Relaxed structures from a DFT study of N at the coincidence interface of Cu(111) with O-terminated α-quartz SiO2(0001)

They can include metastable forms and reference structures, such as a clean host or a free molecule. Learned potentials proposed many of the starting structures, and made any amorphous part.

A periodic cell (Cu87NO36Si15), relaxed in r2SCAN with the first 21 atoms held:
139
Lattice="7.585 4.3792 0 -7.585 4.3792 0 0.9284 1.6236 25.1475" pbc="T T T"
Si -5.202 5.273 21.644
Si -0.145 5.273 21.644
Si 4.911 5.273 21.644
O -0.626 3.957 22.442
O 4.431 3.957 22.442
O 1.903 8.336 22.442
O -5.014 6.44 22.781
O 0.042 6.44 22.781
O 5.099 6.44 22.781
Cu -2.304 3.803 23.806
Cu 2.752 3.803 23.806
Cu 0.224 8.182 23.806
Cu 0.218 3.717 24.172
Cu -6.228 5.935 24.248
Cu -3.625 5.899 24.156
Cu -1.172 5.935 24.248
Cu 1.432 5.899 24.156
Cu 3.885 5.936 24.248
Cu 6.489 5.899 24.156
Cu -2.31 8.096 24.172
Cu 2.747 8.097 24.172
Cu -2.068 1.423 0.998
Cu 0.49 1.438 1.018
Cu -3.337 3.582 0.986
Cu 1.719 3.583 0.986
Cu -4.597 5.801 0.998
Cu -2.038 5.817 1.017
Cu 0.459 5.8 0.997
Cu 3.019 5.815 1.02
Cu -0.808 7.962 0.989
Cu -5.844 3.592 1.071
Cu -0.79 3.593 1.071
Cu 4.269 3.592 1.07
Cu -2.089 2.893 3.078
Cu 0.458 2.895 3.098
Cu 2.967 2.894 3.074
Cu -5.868 5.087 3.076
Cu -3.343 5.08 3.061
Cu -0.812 5.09 3.076
Cu 1.713 5.081 3.062
Cu 4.248 5.086 3.079
Cu 6.771 5.082 3.066
Cu -2.067 7.274 3.101
Cu 0.442 7.272 3.08
Cu 2.99 7.27 3.1
Cu -0.843 2.184 5.13
Cu 1.693 2.183 5.141
Cu -4.625 4.37 5.139
Cu -2.103 4.374 5.13
Cu 0.424 4.38 5.139
Cu 2.955 4.374 5.127
Cu -3.369 6.562 5.122
Cu 1.691 6.554 5.132
Cu 0.429 8.752 5.132
Cu 5.491 4.377 5.153
Cu -0.831 6.563 5.157
Cu 4.23 6.557 5.157
Cu 0.397 1.474 7.179
Cu -3.373 3.652 7.218
Cu -0.865 3.665 7.185
Cu 1.67 3.671 7.197
Cu 4.199 3.661 7.182
Cu -4.656 5.842 7.189
Cu 2.942 5.842 7.188
Cu -2.124 5.851 7.184
Cu 0.415 5.854 7.225
Cu 5.477 5.852 7.237
Cu -0.834 8.048 7.222
Cu 1.672 8.023 7.185
Cu 0.349 2.945 9.21
Cu 2.918 2.974 9.228
Cu -6.011 5.083 9.194
Cu -3.376 5.128 9.249
Cu -0.899 5.141 9.237
Cu -2.111 7.349 9.211
Cu 2.898 7.286 9.23
Cu -2.122 2.963 9.329
Cu 1.671 5.136 9.297
Cu 4.177 5.122 9.254
Cu 6.716 5.16 9.348
Cu 0.411 7.308 9.348
N -4.282 6.115 10.699
Cu 1.504 2.198 11.197
Cu -4.773 4.321 11.208
Cu 0.301 4.425 11.198
Cu -0.952 6.577 11.248
Cu 4.142 6.553 11.23
Cu 5.393 4.396 11.266
Cu -2.174 4.402 11.421
Cu 2.871 4.417 11.387
Cu 0.317 8.753 11.424
Cu -0.927 2.233 11.523
Cu 1.613 6.576 11.509
Cu -3.395 6.728 12.16
Cu 0.94 3.35 13.304
Cu 3.495 7.709 13.341
O 2.583 4.137 13.369
O -2.593 4.363 13.376
Cu -1.351 7.722 13.412
O 0.209 8.66 13.411
O -0.575 2.4 13.643
O 2.025 6.665 13.587
O -2.89 6.91 13.984
Si 2.503 5.368 14.427
Si 7.554 5.489 14.462
Si -2.554 5.439 14.584
O 3.958 5.674 15.086
O -1.07 5.536 15.2
O -6.188 5.816 15.176
O 1.461 4.98 15.615
O 6.472 5.017 15.585
O -3.676 5.025 15.674
Si 0.035 5.234 16.335
Si 5.025 5.314 16.254
Si -5.127 5.355 16.315
O 4.538 3.983 17.02
O 1.943 8.376 17.004
O -0.414 3.9 17.11
O 0.113 6.5 17.326
O 5.143 6.571 17.257
O -4.985 6.564 17.361
Si -1.521 3.234 18.086
Si 3.543 3.277 18.085
Si 0.992 7.628 18.077
O -2.486 4.374 18.701
O 2.572 4.389 18.729
O -0.001 8.71 18.741
O -0.698 2.467 19.233
O -3.132 6.911 19.187
O 1.926 6.922 19.185
Si -2.662 5.513 19.848
Si 2.399 5.533 19.863
Si 7.432 5.474 19.881
O -6.297 5.749 20.547
O -1.23 5.754 20.545
O 3.839 5.778 20.545
O -3.776 5.023 20.906
O 1.292 5.037 20.922
O 6.351 4.974 20.962

A periodic cell (Cu87NO36Si15), relaxed in r2SCAN with the first 21 atoms held:
139
Lattice="7.585 4.3792 0 -7.585 4.3792 0 0.9284 1.6236 25.1475" pbc="T T T"
Si -5.202 5.273 21.644
Si -0.145 5.273 21.644
Si 4.911 5.273 21.644
O -0.626 3.957 22.442
O 4.431 3.957 22.442
O 1.903 8.336 22.442
O -5.014 6.44 22.781
O 0.042 6.44 22.781
O 5.099 6.44 22.781
Cu -2.304 3.803 23.806
Cu 2.752 3.803 23.806
Cu 0.224 8.182 23.806
Cu 0.218 3.717 24.172
Cu -6.228 5.935 24.248
Cu -3.625 5.899 24.156
Cu -1.172 5.935 24.248
Cu 1.432 5.899 24.156
Cu 3.885 5.936 24.248
Cu 6.489 5.899 24.156
Cu -2.31 8.096 24.172
Cu 2.747 8.097 24.172
Cu -2.018 1.406 1.007
Cu 0.538 1.428 1.008
Cu -3.297 3.567 0.984
Cu 1.761 3.564 0.984
Cu -4.545 5.785 1
Cu -1.986 5.808 1.008
Cu 0.511 5.783 1.007
Cu 3.069 5.804 1.009
Cu -0.763 7.949 0.989
Cu -5.801 3.577 1.065
Cu -0.747 3.581 1.067
Cu 4.315 3.581 1.065
Cu -2.002 2.869 3.076
Cu 0.544 2.87 3.092
Cu 3.064 2.865 3.066
Cu 1.808 5.045 3.06
Cu -5.778 5.059 3.061
Cu -3.245 5.054 3.051
Cu -0.72 5.063 3.082
Cu 4.34 5.058 3.08
Cu 6.864 5.057 3.064
Cu 0.535 7.24 3.079
Cu 3.078 7.237 3.092
Cu -1.968 7.251 3.093
Cu 1.829 2.145 5.115
Cu -0.721 2.152 5.125
Cu -4.49 4.331 5.107
Cu -1.971 4.341 5.13
Cu 3.096 4.321 5.127
Cu -3.215 6.528 5.104
Cu 1.824 6.497 5.123
Cu 0.559 8.709 5.116
Cu 0.561 4.338 5.153
Cu 5.63 4.341 5.156
Cu -0.687 6.527 5.167
Cu 4.361 6.516 5.158
Cu 0.562 1.43 7.126
Cu -4.43 5.815 7.128
Cu 1.849 7.95 7.125
Cu -3.202 3.61 7.2
Cu -0.704 3.621 7.19
Cu 1.86 3.602 7.201
Cu 4.389 3.598 7.187
Cu -1.935 5.799 7.189
Cu 3.118 5.757 7.181
Cu 0.597 5.8 7.267
Cu 5.657 5.797 7.263
Cu -0.657 7.995 7.252
Cu -5.655 5.096 8.992
Cu 0.554 2.896 9.168
Cu -1.946 7.233 9.247
Cu 3.13 7.186 9.156
Cu -1.92 2.878 9.348
Cu 3.134 2.887 9.3
Cu 4.392 5.015 9.252
Cu -3.172 5.055 9.291
Cu -0.699 5.074 9.268
Cu 1.877 5.055 9.341
Cu 6.963 5.076 9.39
Cu 0.625 7.272 9.406
N 1.081 8.962 10.63
Cu 1.713 2.03 11.141
Cu -4.606 4.224 11.128
Cu 0.445 4.242 11.211
Cu 4.255 6.399 11.198
Cu 5.522 4.257 11.27
Cu -0.806 6.404 11.299
Cu -3.312 6.446 11.383
Cu -0.845 2.084 11.473
Cu -2.11 4.231 11.505
Cu 2.975 4.201 11.509
Cu 1.742 6.372 11.457
Cu 0.369 8.456 12.209
Cu 1.176 3.125 13.304
Cu 3.62 7.517 13.278
O -0.354 2.143 13.39
O -3.188 6.567 13.374
O 1.983 6.718 13.419
Cu -1.65 7.536 13.455
O -2.423 4.064 13.593
O 2.624 4.196 13.587
O -0.12 8.353 14.035
Si -2.928 5.361 14.424
Si 2.124 5.471 14.45
Si 7.192 5.47 14.613
O 0.697 5.13 15.137
O -4.321 5.044 15.19
O 5.729 5.452 15.268
O -1.811 5.836 15.508
O 3.178 5.866 15.618
O 0.772 1.481 15.663
Si -0.456 5.332 16.248
Si -5.44 5.307 16.324
Si 4.55 5.444 16.355
O -0.738 3.896 16.929
O 4.403 3.961 16.971
O 1.865 8.265 17.014
O -0.033 6.44 17.337
O -4.958 6.421 17.374
O 4.903 6.52 17.493
Si -1.625 3.202 18.096
Si 3.502 3.196 18.079
Si 0.904 7.528 18.082
O 2.516 4.278 18.756
O -2.506 4.354 18.786
O -0.034 8.65 18.761
O -0.621 2.456 19.113
O 1.852 6.806 19.161
O -3.113 6.905 19.173
Si 7.442 5.472 19.846
Si -2.654 5.528 19.881
Si 2.379 5.453 19.865
O -6.283 5.728 20.519
O 3.819 5.736 20.535
O -1.211 5.785 20.546
O 6.349 5.035 20.942
O 1.295 4.986 20.958
O -3.754 5.051 20.952

A periodic cell (Cu86NO36Si15), relaxed in r2SCAN with the first 21 atoms held:
138
Lattice="7.585 4.3792 0 -7.585 4.3792 0 0.9284 1.6236 25.1475" pbc="T T T"
Si -5.202 5.273 21.644
Si -0.145 5.273 21.644
Si 4.911 5.273 21.644
O -0.626 3.957 22.442
O 4.431 3.957 22.442
O 1.903 8.336 22.442
O -5.014 6.44 22.781
O 0.042 6.44 22.781
O 5.099 6.44 22.781
Cu -2.304 3.803 23.806
Cu 2.752 3.803 23.806
Cu 0.224 8.182 23.806
Cu 0.218 3.717 24.172
Cu -6.228 5.935 24.248
Cu -3.625 5.899 24.156
Cu -1.172 5.935 24.248
Cu 1.432 5.899 24.156
Cu 3.885 5.936 24.248
Cu 6.489 5.899 24.156
Cu -2.31 8.096 24.172
Cu 2.747 8.097 24.172
Cu -2.065 1.42 1.006
Cu 0.492 1.435 1.02
Cu -3.335 3.582 0.991
Cu 1.722 3.583 0.993
Cu -4.595 5.799 1.002
Cu -2.037 5.816 1.024
Cu 0.463 5.8 1.002
Cu 3.022 5.815 1.025
Cu -0.805 7.96 0.99
Cu -5.842 3.591 1.077
Cu -0.788 3.59 1.073
Cu 4.271 3.593 1.076
Cu -2.086 2.893 3.09
Cu 0.462 2.891 3.104
Cu 2.974 2.894 3.087
Cu -5.863 5.087 3.082
Cu -3.34 5.082 3.071
Cu -0.807 5.085 3.083
Cu 1.721 5.081 3.075
Cu 4.253 5.087 3.094
Cu 6.775 5.077 3.075
Cu -2.062 7.274 3.111
Cu 0.448 7.267 3.086
Cu 2.994 7.271 3.115
Cu -0.834 2.177 5.141
Cu -2.1 4.377 5.14
Cu 0.436 4.373 5.148
Cu -3.362 6.563 5.144
Cu 0.437 8.743 5.14
Cu 1.702 2.179 5.154
Cu -4.624 4.379 5.154
Cu 2.967 4.374 5.152
Cu 5.497 4.37 5.172
Cu -0.82 6.556 5.16
Cu 1.7 6.555 5.152
Cu 4.231 6.559 5.18
Cu 0.417 1.454 7.191
Cu -3.381 3.675 7.228
Cu -0.86 3.659 7.184
Cu 1.691 3.66 7.208
Cu 4.207 3.669 7.232
Cu 0.426 5.841 7.23
Cu 2.948 5.84 7.239
Cu 5.477 5.844 7.242
Cu -4.634 5.862 7.224
Cu -2.114 5.858 7.196
Cu -0.826 8.026 7.24
Cu 1.686 8.025 7.201
Cu 0.41 2.945 9.189
Cu -5.932 5.109 9.229
Cu -0.883 5.112 9.239
Cu 2.95 2.95 9.333
Cu -2.145 2.999 9.293
Cu 1.675 5.132 9.331
Cu 6.777 5.128 9.323
Cu -3.387 5.151 9.306
Cu -2.141 7.295 9.253
Cu 0.435 7.311 9.333
Cu 2.909 7.311 9.284
Cu 4.137 5.158 9.363
N 5.497 5.979 10.567
Cu 1.55 2.143 11.199
Cu 0.326 4.332 11.226
Cu -4.75 4.422 11.208
Cu -0.89 6.495 11.224
Cu 5.385 4.251 11.297
Cu 2.832 4.287 11.426
Cu -2.185 4.365 11.38
Cu 1.655 6.551 11.449
Cu -3.432 6.528 11.495
Cu 0.373 8.703 11.463
Cu -1.002 2.177 11.928
Cu 3.566 7.616 13.167
Cu 1.125 3.251 13.348
O -2.439 4.099 13.337
O 2.707 4.151 13.403
O 2.049 6.657 13.439
Cu -1.494 7.6 13.363
O 0.052 8.555 13.447
O -3.028 6.628 13.547
O -0.425 2.375 13.745
Si -2.589 5.323 14.394
Si 2.494 5.418 14.385
Si 7.546 5.38 14.52
O -1.154 5.655 15.089
O 3.902 5.771 15.123
O -6.183 5.646 15.198
O 1.374 5.053 15.507
O -3.661 4.948 15.553
O 6.412 5.019 15.616
Si -0.054 5.304 16.228
Si -5.065 5.247 16.296
Si 4.968 5.345 16.271
O -0.509 3.958 16.988
O 4.466 3.996 16.988
O 2.043 8.284 17.039
O -4.927 6.481 17.318
O 0.062 6.545 17.251
O 5.114 6.571 17.301
Si 3.531 3.236 18.066
Si -1.515 3.257 18.051
Si 0.992 7.596 18.06
O 2.535 4.306 18.742
O -2.472 4.373 18.714
O 0.037 8.719 18.713
O -0.613 2.496 19.147
O 1.861 6.832 19.177
O -3.109 6.909 19.164
Si -2.653 5.518 19.849
Si 7.449 5.495 19.843
Si 2.382 5.468 19.864
O 3.818 5.745 20.541
O -6.293 5.751 20.544
O -1.222 5.766 20.544
O -3.773 5.035 20.904
O 1.291 4.991 20.946
O 6.337 5.022 20.908

A periodic cell (Cu87NO36Si15), relaxed in r2SCAN with the first 21 atoms held:
139
Lattice="7.585 4.3792 0 -7.585 4.3792 0 0.9284 1.6236 25.1475" pbc="T T T"
Si -5.202 5.273 21.644
Si -0.145 5.273 21.644
Si 4.911 5.273 21.644
O -0.626 3.957 22.442
O 4.431 3.957 22.442
O 1.903 8.336 22.442
O -5.014 6.44 22.781
O 0.042 6.44 22.781
O 5.099 6.44 22.781
Cu -2.304 3.803 23.806
Cu 2.752 3.803 23.806
Cu 0.224 8.182 23.806
Cu 0.218 3.717 24.172
Cu -6.228 5.935 24.248
Cu -3.625 5.899 24.156
Cu -1.172 5.935 24.248
Cu 1.432 5.899 24.156
Cu 3.885 5.936 24.248
Cu 6.489 5.899 24.156
Cu -2.31 8.096 24.172
Cu 2.747 8.097 24.172
Cu -2.017 1.404 1.007
Cu 0.54 1.424 1.009
Cu -3.291 3.57 0.989
Cu 1.759 3.567 0.984
Cu -4.546 5.785 1.007
Cu -1.99 5.807 1.008
Cu 0.512 5.785 1
Cu 3.071 5.808 1.008
Cu -0.768 7.943 0.984
Cu -5.799 3.581 1.065
Cu -0.745 3.577 1.065
Cu 4.309 3.581 1.067
Cu -4.496 2.872 3.093
Cu -1.993 2.861 3.079
Cu 0.55 2.858 3.092
Cu 3.054 2.869 3.076
Cu 6.865 5.044 3.06
Cu -5.773 5.057 3.08
Cu -3.249 5.057 3.064
Cu -0.722 5.059 3.06
Cu 1.812 5.054 3.051
Cu 4.337 5.063 3.082
Cu -1.985 7.249 3.092
Cu 0.536 7.244 3.066
Cu -0.704 2.118 5.123
Cu -1.969 4.33 5.115
Cu 0.567 4.331 5.106
Cu 3.086 4.341 5.129
Cu -3.249 6.531 5.125
Cu -0.699 6.524 5.115
Cu 1.842 6.528 5.104
Cu 0.568 8.7 5.126
Cu 1.833 2.137 5.157
Cu -4.483 4.341 5.156
Cu 5.618 4.338 5.153
Cu 4.37 6.527 5.167
Cu -0.679 3.57 7.125
Cu -1.966 5.809 7.126
Cu 0.628 5.815 7.127
Cu 0.59 1.377 7.18
Cu 1.855 3.609 7.2
Cu 4.354 3.62 7.19
Cu 3.122 5.799 7.189
Cu -0.668 7.981 7.201
Cu 1.862 7.977 7.186
Cu -3.184 3.616 7.251
Cu -4.455 5.797 7.262
Cu 5.654 5.8 7.267
Cu -0.597 5.095 8.992
Cu 0.603 2.807 9.156
Cu 3.112 7.232 9.247
Cu -1.973 7.274 9.168
Cu 3.138 2.878 9.348
Cu -5.72 5.014 9.251
Cu 1.886 5.055 9.291
Cu 4.359 5.074 9.267
Cu 6.935 5.055 9.341
Cu 0.608 7.266 9.299
Cu -1.902 2.893 9.406
Cu -3.149 5.075 9.389
N -1.443 4.582 10.631
Cu 0.453 4.224 11.128
Cu -0.813 6.409 11.14
Cu 1.73 2.019 11.197
Cu 5.504 4.242 11.211
Cu -4.588 4.257 11.268
Cu 4.253 6.403 11.298
Cu 1.748 6.446 11.381
Cu -0.784 1.993 11.455
Cu 2.95 4.231 11.506
Cu -3.37 6.463 11.472
Cu 0.449 8.58 11.51
Cu -2.158 4.076 12.208
Cu 1.095 3.135 13.277
Cu -1.351 7.503 13.303
O -0.541 2.338 13.418
O -2.88 6.521 13.389
O 1.871 6.566 13.373
Cu 3.409 7.535 13.453
O 2.636 4.064 13.596
O 0.097 8.574 13.589
O -2.646 3.973 14.035
Si 2.128 5.36 14.424
Si 7.18 5.471 14.449
Si -2.922 5.468 14.612
O 5.75 5.133 15.133
O 0.731 5.047 15.185
O -4.388 5.45 15.261
O 3.243 5.835 15.512
O 0.647 1.486 15.621
O -1.76 5.858 15.666
Si 4.601 5.335 16.247
Si -0.385 5.309 16.323
Si -5.563 5.445 16.354
O 4.324 3.898 16.931
O -0.659 3.888 17.016
O 1.878 8.342 16.973
O 5.026 6.444 17.334
O 0.099 6.424 17.37
O 2.379 2.143 17.488
Si -1.622 3.15 18.082
Si 3.434 3.204 18.095
Si 0.974 7.576 18.079
O -2.562 4.272 18.761
O 2.551 4.353 18.786
O -0.012 8.658 18.756
O -3.149 6.836 19.114
O -0.676 2.427 19.162
O 1.942 6.904 19.172
Si -2.671 5.472 19.846
Si 2.402 5.527 19.881
Si 7.436 5.453 19.866
O -6.294 5.736 20.535
O -1.226 5.729 20.519
O 3.845 5.785 20.546
O -3.764 5.035 20.942
O 6.351 4.986 20.958
O 1.303 5.051 20.952

A periodic cell (Cu86NO36Si15), relaxed in r2SCAN with the first 21 atoms held:
138
Lattice="7.585 4.3792 0 -7.585 4.3792 0 0.9284 1.6236 25.1475" pbc="T T T"
Si -5.202 5.273 21.644
Si -0.145 5.273 21.644
Si 4.911 5.273 21.644
O -0.626 3.957 22.442
O 4.431 3.957 22.442
O 1.903 8.336 22.442
O -5.014 6.44 22.781
O 0.042 6.44 22.781
O 5.099 6.44 22.781
Cu -2.304 3.803 23.806
Cu 2.752 3.803 23.806
Cu 0.224 8.182 23.806
Cu 0.218 3.717 24.172
Cu -6.228 5.935 24.248
Cu -3.625 5.899 24.156
Cu -1.172 5.935 24.248
Cu 1.432 5.899 24.156
Cu 3.885 5.936 24.248
Cu 6.489 5.899 24.156
Cu -2.31 8.096 24.172
Cu 2.747 8.097 24.172
Cu -2.052 1.408 1.006
Cu 0.504 1.425 1.023
Cu -3.324 3.568 0.989
Cu 1.732 3.569 0.988
Cu -4.581 5.786 1.009
Cu -2.025 5.804 1.02
Cu 0.474 5.786 1.004
Cu 3.032 5.805 1.024
Cu -0.795 7.947 0.991
Cu -5.831 3.581 1.077
Cu -0.776 3.579 1.075
Cu 4.279 3.578 1.072
Cu -2.06 2.864 3.086
Cu 0.488 2.867 3.108
Cu 2.993 2.868 3.086
Cu -5.839 5.062 3.094
Cu -3.316 5.052 3.077
Cu -0.786 5.063 3.081
Cu 1.74 5.057 3.07
Cu 4.273 5.062 3.083
Cu 6.801 5.053 3.074
Cu -2.045 7.245 3.103
Cu 0.469 7.247 3.089
Cu 3.017 7.249 3.114
Cu -0.795 2.138 5.143
Cu -2.059 4.328 5.143
Cu 0.466 4.342 5.145
Cu 2.991 4.34 5.136
Cu 5.528 4.337 5.149
Cu -3.332 6.523 5.141
Cu 1.736 2.145 5.174
Cu -4.586 4.334 5.173
Cu -0.795 6.522 5.154
Cu 1.728 6.525 5.15
Cu 4.272 6.518 5.166
Cu 0.472 8.714 5.154
Cu 0.471 1.408 7.229
Cu -3.316 3.593 7.237
Cu -0.797 3.597 7.195
Cu 1.727 3.628 7.224
Cu 4.242 3.617 7.19
Cu -4.595 5.799 7.237
Cu -2.074 5.79 7.188
Cu 0.459 5.805 7.221
Cu 2.988 5.806 7.197
Cu 5.538 5.794 7.232
Cu -0.794 7.989 7.213
Cu 1.725 7.99 7.238
Cu 0.427 2.885 9.24
Cu -0.846 5.07 9.23
Cu 4.227 5.079 9.242
Cu -2.072 7.274 9.201
Cu -2.049 2.879 9.324
Cu 3.003 2.933 9.304
Cu -3.307 5.027 9.3
Cu 1.723 5.103 9.306
Cu 6.806 5.088 9.331
Cu 2.966 7.241 9.287
Cu 0.464 7.268 9.329
Cu -5.864 5.009 9.361
N -4.492 5.8 10.57
Cu 5.422 4.33 11.214
Cu 0.346 4.392 11.206
Cu -0.903 6.525 11.216
Cu 4.211 6.48 11.228
Cu 1.538 2.188 11.285
Cu -2.139 4.348 11.391
Cu 2.908 4.379 11.416
Cu 1.674 6.564 11.447
Cu 0.332 8.707 11.431
Cu -0.894 2.191 11.512
Cu -3.442 6.571 11.876
Cu 3.473 7.731 13.174
Cu 0.94 3.344 13.338
O -2.588 4.326 13.302
Cu -1.406 7.706 13.343
O 2.558 4.175 13.384
O 0.162 8.642 13.402
O 2.006 6.71 13.468
O -0.593 2.396 13.605
O -2.974 6.861 13.737
Si 2.443 5.445 14.385
Si 7.487 5.478 14.441
Si -2.633 5.45 14.464
O 3.859 5.748 15.117
O 1.297 1.447 15.201
O -1.194 5.637 15.173
O -3.77 5.05 15.542
O 6.367 5.01 15.522
O 1.34 5.08 15.523
Si 4.948 5.326 16.238
Si -5.179 5.342 16.28
Si -0.07 5.294 16.281
O -0.492 3.928 17.022
O 4.471 3.975 16.974
O 1.926 8.345 16.963
O 0.043 6.52 17.318
O 5.123 6.548 17.275
O -4.999 6.522 17.356
Si -1.53 3.235 18.057
Si 3.522 3.25 18.068
Si 0.976 7.617 18.055
O -2.489 4.36 18.703
O 2.557 4.351 18.737
O 0.016 8.717 18.734
O 1.916 6.888 19.143
O -0.651 2.485 19.177
O -3.122 6.9 19.154
Si -2.661 5.508 19.84
Si 2.394 5.515 19.853
Si 7.441 5.492 19.862
O -6.297 5.757 20.55
O -1.233 5.753 20.544
O 3.828 5.769 20.544
O -3.779 5.03 20.899
O 1.288 5.037 20.921
O 6.343 5.005 20.934

A periodic cell (Cu86NO36Si15), relaxed in r2SCAN with the first 21 atoms held:
138
Lattice="7.585 4.3792 0 -7.585 4.3792 0 0.9284 1.6236 25.1475" pbc="T T T"
Si -5.202 5.273 21.644
Si -0.145 5.273 21.644
Si 4.911 5.273 21.644
O -0.626 3.957 22.442
O 4.431 3.957 22.442
O 1.903 8.336 22.442
O -5.014 6.44 22.781
O 0.042 6.44 22.781
O 5.099 6.44 22.781
Cu -2.304 3.803 23.806
Cu 2.752 3.803 23.806
Cu 0.224 8.182 23.806
Cu 0.218 3.717 24.172
Cu -6.228 5.935 24.248
Cu -3.625 5.899 24.156
Cu -1.172 5.935 24.248
Cu 1.432 5.899 24.156
Cu 3.885 5.936 24.248
Cu 6.489 5.899 24.156
Cu -2.31 8.096 24.172
Cu 2.747 8.097 24.172
Cu -2.021 1.403 1.005
Cu 0.532 1.424 1.016
Cu -3.3 3.565 0.986
Cu 1.757 3.563 0.986
Cu -4.552 5.781 1.008
Cu -1.995 5.804 1.013
Cu 0.506 5.784 1.006
Cu 3.064 5.805 1.01
Cu -0.769 7.946 0.991
Cu -5.807 3.576 1.073
Cu -0.748 3.578 1.067
Cu 4.307 3.576 1.067
Cu -2.004 2.862 3.073
Cu 0.539 2.865 3.102
Cu 3.048 2.86 3.079
Cu -3.26 5.046 3.066
Cu 1.8 5.05 3.058
Cu 6.856 5.05 3.076
Cu -5.789 5.055 3.082
Cu -0.729 5.061 3.074
Cu 4.331 5.056 3.072
Cu -1.987 7.243 3.098
Cu 0.522 7.241 3.09
Cu 3.07 7.24 3.104
Cu -0.723 2.139 5.134
Cu -4.509 4.33 5.147
Cu -1.978 4.331 5.12
Cu 0.553 4.345 5.142
Cu 3.08 4.326 5.116
Cu -3.25 6.512 5.123
Cu 1.809 6.51 5.136
Cu 4.36 6.511 5.149
Cu 0.545 8.705 5.148
Cu 1.816 2.135 5.15
Cu 5.607 4.328 5.156
Cu -0.714 6.52 5.165
Cu 0.576 1.409 7.184
Cu -3.211 3.605 7.19
Cu -0.712 3.612 7.167
Cu 1.848 3.603 7.187
Cu 4.357 3.578 7.178
Cu -4.504 5.777 7.231
Cu -1.974 5.789 7.18
Cu 3.103 5.762 7.16
Cu -0.677 7.989 7.249
Cu 1.834 7.985 7.191
Cu 0.579 5.811 7.254
Cu 5.656 5.783 7.254
Cu 0.538 2.92 9.128
Cu 3.137 7.169 9.125
Cu 4.386 5.002 9.222
Cu -0.722 5.081 9.234
Cu -1.964 7.229 9.23
Cu -1.927 2.862 9.329
Cu 3.114 2.865 9.274
Cu -3.209 5.053 9.268
Cu 1.859 5.06 9.319
Cu 7.011 5.091 9.387
Cu 0.654 7.295 9.382
N 1.088 8.962 10.379
Cu 1.659 1.959 10.996
Cu -4.692 4.226 11.003
Cu 0.407 4.227 11.174
Cu 5.49 4.251 11.242
Cu 4.215 6.386 11.165
Cu -0.828 6.401 11.259
Cu -2.158 4.226 11.428
Cu 2.938 4.166 11.432
Cu -3.358 6.423 11.391
Cu -0.875 2.081 11.497
Cu 1.71 6.358 11.468
Cu 0.39 8.527 11.996
Cu 1.131 3.099 13.224
Cu 3.554 7.543 13.213
O -0.442 2.178 13.436
O -3.149 6.533 13.415
O 1.978 6.639 13.434
Cu -1.62 7.532 13.397
O -2.438 4.022 13.454
O 2.632 4.111 13.458
O -0.054 8.363 13.819
Si -2.746 5.302 14.389
Si 2.313 5.38 14.404
Si 7.376 5.419 14.558
O -1.43 5.762 15.231
O 1.167 1.431 15.319
O 3.61 5.802 15.288
O -3.928 4.946 15.437
O 1.091 5.016 15.403
O 6.172 5.268 15.602
Si -0.258 5.28 16.245
Si -5.251 5.265 16.299
Si 4.757 5.384 16.345
O -0.706 3.884 16.922
O 4.398 3.943 16.972
O 1.862 8.258 16.964
O -0.021 6.438 17.342
O -4.973 6.411 17.393
O 4.904 6.529 17.466
Si -1.621 3.208 18.082
Si 3.49 3.196 18.086
Si 0.919 7.542 18.066
O -0.014 8.665 18.748
O 2.509 4.288 18.75
O -2.501 4.368 18.763
O -0.633 2.46 19.114
O 1.875 6.828 19.146
O -3.124 6.912 19.186
Si 7.442 5.477 19.843
Si -2.657 5.528 19.876
Si 2.382 5.468 19.857
O -6.288 5.737 20.526
O 3.821 5.738 20.534
O -1.218 5.781 20.549
O -3.76 5.041 20.941
O 1.292 5.004 20.946
O 6.346 5.031 20.933
